Relaxed structures: F-43m SiGe(110) on Fm-3m Tl2PtCl6(110)

3 cells of SiGe(110) on 1 of Tl2PtCl6(110), with [1-1-2] along [1-10]; the film is strained by +1.2% and +1.2% in the plane and −0.6% along its normal. The learned potential PET-MAD placed the film on the substrate, for up to three pairs of terminations. DFT then relaxed up to 6 Å on each side of the interface, with the rest of the substrate held and the rest of the film rigid, and the same atoms of each slab alone.

The interface (Cl36Ge36H6Pt6Si36Tl12), relaxed in r2SCAN+rVV10:
132
Lattice="6.8572 0 0 0 9.6976 0 0 0 60.48" pbc="T T F"
Cl 1.765 4.833 7.906
Cl 5.082 4.837 7.901
Pt 3.426 4.846 9.53
Cl 3.422 7.182 9.539
Tl 0.007 2.535 9.608
Cl 3.429 2.512 9.56
Tl 0.001 7.185 9.586
Cl 1.784 4.849 11.205
Cl 5.069 4.851 11.203
Cl 1.653 0.001 11.379
Cl 5.2 9.696 11.384
Pt 0 0 13.029
Cl 6.855 2.333 13.028
Tl 3.427 2.435 13.019
Tl 3.433 7.269 13.014
Cl 0.001 7.366 13.03
Cl 1.646 0 14.681
Cl 5.212 0 14.681
Cl 1.783 4.849 14.818
Cl 5.074 4.849 14.818
Tl 0 2.424 16.464
Cl 3.429 2.521 16.464
Pt 3.429 4.849 16.464
Cl 3.429 7.176 16.464
Tl 0 7.273 16.464
Cl 1.783 4.849 18.109
Cl 5.074 4.849 18.109
Cl 1.646 0 18.247
Cl 5.212 0 18.247
Pt 0 0 19.892
Cl 0 2.327 19.892
Tl 3.429 2.424 19.892
Tl 3.429 7.273 19.892
Cl 0 7.37 19.892
Cl 1.646 0 21.538
Cl 5.212 0 21.538
Cl 1.783 4.849 21.675
Cl 5.074 4.849 21.675
Tl 6.842 2.395 23.179
Tl 6.851 7.284 23.192
Cl 3.4 2.503 23.291
Pt 3.425 4.839 23.341
Cl 3.451 7.171 23.322
Cl 5.077 4.792 25.034
Cl 1.759 4.865 25.029
Cl 5.232 0.098 25.124
Cl 1.586 9.577 25.067
Tl 3.274 2.469 26.513
Pt 0.015 0.005 26.695
Tl 3.533 7.121 26.653
Cl 6.568 6.538 28.111
Cl 0.321 3.246 28.207
Cl 1.78 9.503 28.212
Cl 5.15 0.26 28.277
Ge 3.615 3.613 29.647
Si 3.313 6.063 29.727
Si 1.328 2.956 30.039
Ge 5.56 6.856 30.098
Si 5.79 9.25 30.249
Ge 1.089 0.574 30.323
Si 4.517 2.961 31.799
Ge 2.373 6.828 31.822
Ge 6.83 3.68 31.888
Si 0.077 6.08 31.911
Ge 4.537 0.553 31.99
Si 2.374 9.23 32.005
Si 1.165 2.881 33.827
Ge 3.453 3.68 33.827
Si 3.452 6.089 33.835
Ge 5.733 6.904 33.83
Ge 1.153 0.461 33.86
Si 5.745 9.323 33.852
Ge 4.588 0.448 35.784
Si 4.599 2.865 35.784
Ge 0.017 3.68 35.784
Si 0.028 6.097 35.784
Ge 2.302 6.913 35.784
Si 2.314 9.33 35.784
Ge 1.159 0.448 37.728
Si 1.171 2.865 37.728
Ge 3.445 3.68 37.728
Si 3.457 6.097 37.728
Ge 5.731 6.913 37.728
Si 5.742 9.33 37.728
Ge 4.588 0.448 39.671
Si 4.599 2.865 39.671
Ge 0.017 3.68 39.671
Si 0.028 6.097 39.671
Ge 2.302 6.913 39.671
Si 2.314 9.33 39.671
Ge 1.159 0.448 41.615
Si 1.171 2.865 41.615
Ge 3.445 3.68 41.615
Si 3.457 6.097 41.615
Ge 5.731 6.913 41.615
Si 5.742 9.33 41.615
Ge 4.588 0.448 43.558
Si 4.599 2.865 43.558
Ge 0.017 3.68 43.558
Si 0.028 6.097 43.558
Ge 2.302 6.913 43.558
Si 2.314 9.33 43.558
Ge 1.159 0.448 45.502
Si 1.171 2.865 45.502
Ge 3.445 3.68 45.502
Si 3.457 6.097 45.502
Ge 5.731 6.913 45.502
Si 5.742 9.33 45.502
Ge 4.59 0.447 47.443
Si 4.599 2.866 47.445
Ge 0.019 3.679 47.443
Si 0.028 6.098 47.445
Ge 2.304 6.912 47.443
Si 2.313 9.331 47.445
Ge 1.159 0.45 49.384
Si 1.176 2.863 49.386
Ge 3.444 3.683 49.384
Si 3.462 6.095 49.386
Ge 5.73 6.915 49.384
Si 5.747 9.328 49.386
Ge 4.566 0.464 51.281
Si 4.614 2.856 51.296
Ge 6.852 3.697 51.281
Si 0.043 6.088 51.296
Ge 2.28 6.929 51.281
Si 2.329 9.321 51.296
H 1.636 0.116 52.524
H 3.921 3.348 52.524
H 6.207 6.581 52.524
H 0.699 3.197 52.554
H 2.984 6.429 52.554
H 5.27 9.662 52.554

The strained slab of F-43m SiGe(110) alone (Ge36H6Si36), relaxed in r2SCAN+rVV10:
78
Lattice="6.8572 0 0 0 9.6976 0 0 0 36" pbc="T T F"
Ge 1.275 0.354 6.618
Ge 3.561 3.586 6.618
Ge 5.847 6.819 6.618
Si 1.475 2.636 7.358
Si 3.761 5.869 7.358
Si 6.047 9.101 7.358
Si 4.546 2.89 8.74
Si 6.832 6.123 8.74
Si 2.26 9.356 8.74
Ge 4.518 0.487 8.785
Ge 6.804 3.72 8.784
Ge 2.232 6.952 8.784
Ge 1.158 0.447 10.714
Si 1.159 2.866 10.718
Ge 3.443 3.678 10.714
Si 3.445 6.098 10.718
Ge 5.729 6.911 10.714
Si 5.731 9.331 10.719
Ge 4.575 0.453 12.669
Si 4.587 2.87 12.669
Ge 0.004 3.685 12.669
Si 0.015 6.103 12.669
Ge 2.289 6.918 12.669
Si 2.301 9.335 12.669
Ge 1.147 0.453 14.612
Si 1.158 2.87 14.612
Ge 3.432 3.685 14.612
Si 3.444 6.103 14.612
Ge 5.718 6.918 14.612
Si 5.729 9.335 14.612
Ge 4.575 0.453 16.556
Si 4.587 2.87 16.556
Ge 0.004 3.685 16.556
Si 0.015 6.103 16.556
Ge 2.289 6.918 16.556
Si 2.301 9.335 16.556
Ge 1.147 0.453 18.499
Si 1.158 2.87 18.499
Ge 3.432 3.685 18.499
Si 3.444 6.103 18.499
Ge 5.718 6.918 18.499
Si 5.729 9.335 18.499
Ge 4.575 0.453 20.443
Si 4.587 2.87 20.443
Ge 0.004 3.685 20.443
Si 0.015 6.103 20.443
Ge 2.289 6.918 20.443
Si 2.301 9.335 20.443
Ge 1.147 0.453 22.386
Si 1.158 2.87 22.386
Ge 3.432 3.685 22.386
Si 3.444 6.103 22.386
Ge 5.718 6.918 22.386
Si 5.729 9.335 22.386
Ge 4.577 0.452 24.327
Si 4.586 2.871 24.33
Ge 0.006 3.685 24.327
Si 0.015 6.104 24.33
Ge 2.292 6.917 24.327
Si 2.3 9.336 24.33
Ge 1.146 0.456 26.268
Si 1.163 2.868 26.271
Ge 3.432 3.688 26.268
Si 3.449 6.101 26.271
Ge 5.717 6.921 26.268
Si 5.734 9.333 26.271
Ge 4.553 0.469 28.165
Si 4.601 2.861 28.18
Ge 6.839 3.702 28.165
Si 0.03 6.094 28.18
Ge 2.268 6.934 28.165
Si 2.316 9.326 28.18
H 1.623 0.121 29.409
H 0.686 3.202 29.438
H 3.909 3.354 29.409
H 2.971 6.435 29.438
H 6.194 6.586 29.409
H 5.257 9.667 29.438
